Relaxed crystal structures

Nb3Se3S (P63/m), relaxed in r2SCAN:
{"group": "P6_3/m", "cell": {"a": 9.945, "c": 3.422}, "sites": [["Nb", "6h", 0.4925, 0.1138, 0.25], ["Se", "6h", 0.3362, 0.2805, 0.25], ["S", "2c", "1/3", "2/3", 0.25]]}

TaNb3Se2 (P4mm), relaxed in r2SCAN:
{"group": "P4mm", "cell": {"a": 3.392, "c": 10.18}, "sites": [["Se", "1a", 0, 0, 0.1426], ["Nb", "1b", 0.5, 0.5, 0.2571], ["Ta", "1a", 0, 0, 0.4213], ["Nb", "1b", 0.5, 0.5, 0.5709], ["Nb", "1a", 0, 0, 0.7327], ["Se", "1b", 0.5, 0.5, 0.8487]]}
